Relaxed structures from a DFT study of CH3C(N)NCH2O adsorbed on Cu(111)

They can include metastable forms and reference structures, such as a clean host or a free molecule. Learned potentials proposed many of the starting structures, and made any amorphous part.

A slab (C3Cu64H5N2O), relaxed in rev-vdW-DF2 with the first 32 atoms held:
75
Lattice="10.2041 0 0 -5.102 8.837 0 0 0 22.5" pbc="T T F"
Cu 1.276 0.736 6
Cu 3.826 0.736 6
Cu 6.378 0.736 6
Cu 8.929 0.736 6
Cu 0 2.946 6
Cu 2.551 2.946 6
Cu 5.102 2.946 6
Cu 7.653 2.946 6
Cu -1.276 5.155 6
Cu 1.275 5.155 6
Cu 3.826 5.155 6
Cu 6.378 5.155 6
Cu -2.551 7.364 6
Cu 0 7.364 6
Cu 2.551 7.364 6
Cu 5.102 7.364 6
Cu 0 0 8.083
Cu 2.551 0 8.083
Cu 5.102 0 8.083
Cu 7.653 0 8.083
Cu -1.276 2.209 8.083
Cu 1.275 2.209 8.083
Cu 3.826 2.209 8.083
Cu 6.378 2.209 8.083
Cu -2.551 4.418 8.083
Cu 0 4.418 8.083
Cu 2.551 4.418 8.083
Cu 5.102 4.418 8.083
Cu -3.827 6.628 8.083
Cu -1.276 6.628 8.083
Cu 1.276 6.628 8.083
Cu 3.826 6.628 8.083
Cu 5.078 1.5 10.124
Cu 7.635 1.479 10.147
Cu 3.793 3.706 10.148
Cu 6.347 3.712 10.127
Cu -2.57 5.903 10.132
Cu -3.856 8.109 10.141
Cu -1.295 8.115 10.132
Cu 1.255 8.112 10.142
Cu -0.028 1.486 10.15
Cu 2.527 1.514 10.163
Cu -1.279 3.683 10.165
Cu 1.243 3.689 10.206
Cu 0.002 5.885 10.186
Cu 2.517 5.883 10.174
Cu 5.078 5.95 10.19
Cu 3.813 8.102 10.163
Cu 1.324 0.739 12.134
Cu 3.832 0.745 12.177
Cu 6.314 0.751 12.191
Cu 8.78 0.756 12.211
Cu 5.089 2.966 12.186
Cu 7.563 2.984 12.187
Cu -1.337 5.178 12.203
Cu 3.856 5.214 12.187
Cu 6.356 5.184 12.209
Cu -2.541 7.362 12.177
Cu -0.036 7.377 12.215
Cu 2.475 7.357 12.173
Cu -0.127 2.947 12.264
Cu 2.589 2.97 12.256
Cu 1.212 5.174 12.332
Cu 5.096 7.364 12.444
N 10.099 0.171 13.49
O 1.988 4.079 13.841
N 0.419 2.356 14.081
C 0.468 1.042 14.351
C 1.205 3.364 14.78
H 0.518 4.069 15.286
H 1.878 2.911 15.53
C 1.152 0.501 15.583
H 2.229 0.732 15.56
H -4.075 8.251 15.621
H 0.731 0.949 16.495

A slab (C3Cu64H5N2O), relaxed in rev-vdW-DF2 with the first 32 atoms held:
75
Lattice="10.2041 0 0 -5.102 8.837 0 0 0 22.5" pbc="T T F"
Cu 1.276 0.736 6
Cu 3.826 0.736 6
Cu 6.378 0.736 6
Cu 8.929 0.736 6
Cu 0 2.946 6
Cu 2.551 2.946 6
Cu 5.102 2.946 6
Cu 7.653 2.946 6
Cu -1.276 5.155 6
Cu 1.275 5.155 6
Cu 3.826 5.155 6
Cu 6.378 5.155 6
Cu -2.551 7.364 6
Cu 0 7.364 6
Cu 2.551 7.364 6
Cu 5.102 7.364 6
Cu 0 0 8.083
Cu 2.551 0 8.083
Cu 5.102 0 8.083
Cu 7.653 0 8.083
Cu -1.276 2.209 8.083
Cu 1.275 2.209 8.083
Cu 3.826 2.209 8.083
Cu 6.378 2.209 8.083
Cu -2.551 4.418 8.083
Cu 0 4.418 8.083
Cu 2.551 4.418 8.083
Cu 5.102 4.418 8.083
Cu -3.827 6.628 8.083
Cu -1.276 6.628 8.083
Cu 1.276 6.628 8.083
Cu 3.826 6.628 8.083
Cu -0.03 1.48 10.137
Cu 5.081 1.484 10.148
Cu 7.635 1.482 10.134
Cu 1.251 3.689 10.141
Cu 6.355 3.694 10.138
Cu 2.533 5.912 10.132
Cu 5.085 5.897 10.133
Cu 3.817 8.11 10.119
Cu 2.518 1.516 10.185
Cu -1.29 3.704 10.158
Cu 3.776 3.683 10.19
Cu -2.547 5.897 10.189
Cu -0.027 5.911 10.169
Cu -3.815 8.089 10.168
Cu -1.304 8.113 10.169
Cu 1.235 8.107 10.169
Cu 1.329 5.218 12.141
Cu 1.242 0.708 12.172
Cu 8.886 0.726 12.182
Cu 3.802 0.835 12.185
Cu 6.364 0.781 12.201
Cu -0.059 2.863 12.202
Cu 7.594 2.93 12.183
Cu 5.076 2.974 12.219
Cu 3.842 5.205 12.196
Cu 6.331 5.15 12.194
Cu 2.554 7.405 12.179
Cu 5.077 7.375 12.201
Cu 0.018 7.456 12.248
Cu -1.338 5.085 12.266
Cu -2.599 7.369 12.315
Cu 2.546 2.991 12.45
N 1.065 3.703 13.519
O -1.258 7.481 13.809
N -0.57 5.262 14.088
C 0.602 4.66 14.352
C -1.04 6.457 14.768
H -1.997 6.234 15.276
H 1.738 6.072 15.532
H -0.312 6.823 15.513
H 2.319 4.384 15.597
C 1.425 5.016 15.568
H 0.845 4.868 16.491

A slab (C3Cu64H5N2O), relaxed in rev-vdW-DF2 with the first 32 atoms held:
75
Lattice="10.2041 0 0 -5.102 8.837 0 0 0 22.5" pbc="T T F"
Cu 1.276 0.736 6
Cu 3.826 0.736 6
Cu 6.378 0.736 6
Cu 8.929 0.736 6
Cu 0 2.946 6
Cu 2.551 2.946 6
Cu 5.102 2.946 6
Cu 7.653 2.946 6
Cu -1.276 5.155 6
Cu 1.275 5.155 6
Cu 3.826 5.155 6
Cu 6.378 5.155 6
Cu -2.551 7.364 6
Cu 0 7.364 6
Cu 2.551 7.364 6
Cu 5.102 7.364 6
Cu 0 0 8.083
Cu 2.551 0 8.083
Cu 5.102 0 8.083
Cu 7.653 0 8.083
Cu -1.276 2.209 8.083
Cu 1.275 2.209 8.083
Cu 3.826 2.209 8.083
Cu 6.378 2.209 8.083
Cu -2.551 4.418 8.083
Cu 0 4.418 8.083
Cu 2.551 4.418 8.083
Cu 5.102 4.418 8.083
Cu -3.827 6.628 8.083
Cu -1.276 6.628 8.083
Cu 1.276 6.628 8.083
Cu 3.826 6.628 8.083
Cu 1.246 3.674 10.147
Cu 3.808 3.697 10.138
Cu 6.363 3.693 10.142
Cu -2.561 5.902 10.142
Cu -0.021 5.892 10.115
Cu 2.526 5.908 10.139
Cu 5.081 5.924 10.129
Cu -3.853 8.134 10.134
Cu -1.287 8.122 10.149
Cu 1.25 8.126 10.15
Cu 3.813 8.135 10.133
Cu -0.025 1.532 10.205
Cu 2.562 1.464 10.191
Cu 5.081 1.47 10.207
Cu 7.599 1.466 10.197
Cu -1.285 3.671 10.153
Cu -0.022 7.337 12.106
Cu 1.232 0.783 12.227
Cu 8.915 0.781 12.227
Cu 7.591 2.948 12.194
Cu 2.561 2.952 12.185
Cu 5.077 3.018 12.189
Cu -1.389 5.149 12.171
Cu 1.338 5.164 12.153
Cu 3.823 5.192 12.186
Cu 6.328 5.192 12.189
Cu -2.629 7.4 12.164
Cu 2.578 7.409 12.163
Cu 5.077 7.405 12.211
Cu 3.772 0.748 12.36
Cu 6.373 0.751 12.37
Cu -0.027 2.98 12.514
N -0.008 4.711 13.523
O 5.059 0.481 13.914
N -0.028 6.978 14.002
C -0.035 5.715 14.435
C -0.056 8.209 14.784
H -0.974 8.249 15.406
H 0.829 8.26 15.452
C -0.079 5.405 15.906
H 0.002 4.326 16.072
H -1.026 5.766 16.339
H 0.739 5.92 16.434

A slab (C3Cu64H5N2O), relaxed in rev-vdW-DF2 with the first 32 atoms held:
75
Lattice="10.2041 0 0 -5.102 8.837 0 0 0 22.5" pbc="T T F"
Cu 1.276 0.736 6
Cu 3.826 0.736 6
Cu 6.378 0.736 6
Cu 8.929 0.736 6
Cu 0 2.946 6
Cu 2.551 2.946 6
Cu 5.102 2.946 6
Cu 7.653 2.946 6
Cu -1.276 5.155 6
Cu 1.275 5.155 6
Cu 3.826 5.155 6
Cu 6.378 5.155 6
Cu -2.551 7.364 6
Cu 0 7.364 6
Cu 2.551 7.364 6
Cu 5.102 7.364 6
Cu 0 0 8.083
Cu 2.551 0 8.083
Cu 5.102 0 8.083
Cu 7.653 0 8.083
Cu -1.276 2.209 8.083
Cu 1.275 2.209 8.083
Cu 3.826 2.209 8.083
Cu 6.378 2.209 8.083
Cu -2.551 4.418 8.083
Cu 0 4.418 8.083
Cu 2.551 4.418 8.083
Cu 5.102 4.418 8.083
Cu -3.827 6.628 8.083
Cu -1.276 6.628 8.083
Cu 1.276 6.628 8.083
Cu 3.826 6.628 8.083
Cu 1.257 3.687 10.146
Cu -2.562 5.91 10.12
Cu -0.014 5.897 10.137
Cu 2.527 5.895 10.14
Cu 5.072 5.904 10.121
Cu -3.848 8.118 10.139
Cu -1.288 8.119 10.133
Cu 1.256 8.126 10.12
Cu 3.801 8.116 10.132
Cu 0.01 1.458 10.204
Cu 2.505 1.463 10.202
Cu 5.081 1.513 10.167
Cu 7.629 1.515 10.169
Cu -1.315 3.671 10.181
Cu 3.826 3.669 10.186
Cu 6.354 3.699 10.175
Cu 6.357 5.226 12.108
Cu 6.349 0.713 12.18
Cu 3.839 0.783 12.197
Cu 8.863 0.78 12.197
Cu -0.006 2.942 12.226
Cu 2.508 2.942 12.227
Cu -1.257 5.177 12.17
Cu 1.247 5.162 12.216
Cu 3.755 5.166 12.175
Cu -2.506 7.44 12.163
Cu -0.006 7.377 12.183
Cu 2.503 7.376 12.181
Cu 4.993 7.421 12.167
Cu 7.648 2.988 12.347
Cu 5.058 2.981 12.361
Cu 1.252 0.743 12.546
N -3.863 7.829 13.551
O 6.369 3.213 13.913
N 6.357 5.555 14.008
C -3.842 6.815 14.45
C 6.379 4.322 14.784
H 5.492 4.269 15.448
H 7.295 4.278 15.411
C -3.814 7.111 15.925
H -3.821 8.192 16.098
H -2.912 6.675 16.384
H 5.518 6.657 16.423

A slab (C3Cu64H5N2O), relaxed in rev-vdW-DF2 with the first 32 atoms held:
75
Lattice="10.2041 0 0 -5.102 8.837 0 0 0 22.5" pbc="T T F"
Cu 1.276 0.736 6
Cu 3.826 0.736 6
Cu 6.378 0.736 6
Cu 8.929 0.736 6
Cu 0 2.946 6
Cu 2.551 2.946 6
Cu 5.102 2.946 6
Cu 7.653 2.946 6
Cu -1.276 5.155 6
Cu 1.275 5.155 6
Cu 3.826 5.155 6
Cu 6.378 5.155 6
Cu -2.551 7.364 6
Cu 0 7.364 6
Cu 2.551 7.364 6
Cu 5.102 7.364 6
Cu 0 0 8.083
Cu 2.551 0 8.083
Cu 5.102 0 8.083
Cu 7.653 0 8.083
Cu -1.276 2.209 8.083
Cu 1.275 2.209 8.083
Cu 3.826 2.209 8.083
Cu 6.378 2.209 8.083
Cu -2.551 4.418 8.083
Cu 0 4.418 8.083
Cu 2.551 4.418 8.083
Cu 5.102 4.418 8.083
Cu -3.827 6.628 8.083
Cu -1.276 6.628 8.083
Cu 1.276 6.628 8.083
Cu 3.826 6.628 8.083
Cu -0.03 1.48 10.136
Cu 1.253 3.675 10.107
Cu 3.807 3.695 10.136
Cu 6.365 3.695 10.146
Cu -0.029 5.91 10.149
Cu 5.088 5.906 10.143
Cu -3.868 8.103 10.134
Cu -1.301 8.123 10.149
Cu 2.546 1.456 10.171
Cu 5.075 1.483 10.159
Cu 7.627 1.493 10.154
Cu -1.271 3.713 10.167
Cu -2.539 5.887 10.192
Cu 2.518 5.919 10.174
Cu 1.265 8.12 10.16
Cu 3.759 8.09 10.206
Cu 1.286 5.077 12.11
Cu -0.084 7.381 12.125
Cu 1.224 0.734 12.202
Cu 8.913 0.744 12.21
Cu 6.439 0.835 12.216
Cu -0.019 2.893 12.21
Cu 2.542 2.944 12.163
Cu 5.088 3.028 12.18
Cu 7.65 3.002 12.181
Cu 3.82 5.173 12.191
Cu 6.358 5.184 12.226
Cu -2.651 7.382 12.177
Cu 5.031 7.372 12.231
Cu 3.729 0.796 12.338
Cu -1.304 5.199 12.357
Cu 2.464 7.356 12.458
N 5.161 0.287 13.518
O 0.22 4.929 13.783
N 1.118 7.116 14.079
C 0.153 8.049 14.307
C 0.919 5.79 14.677
H 1.915 5.359 14.88
H -1.495 7.026 15.277
C -0.852 7.907 15.43
H -1.483 8.802 15.453
H 0.36 5.857 15.624
H -0.345 7.795 16.4
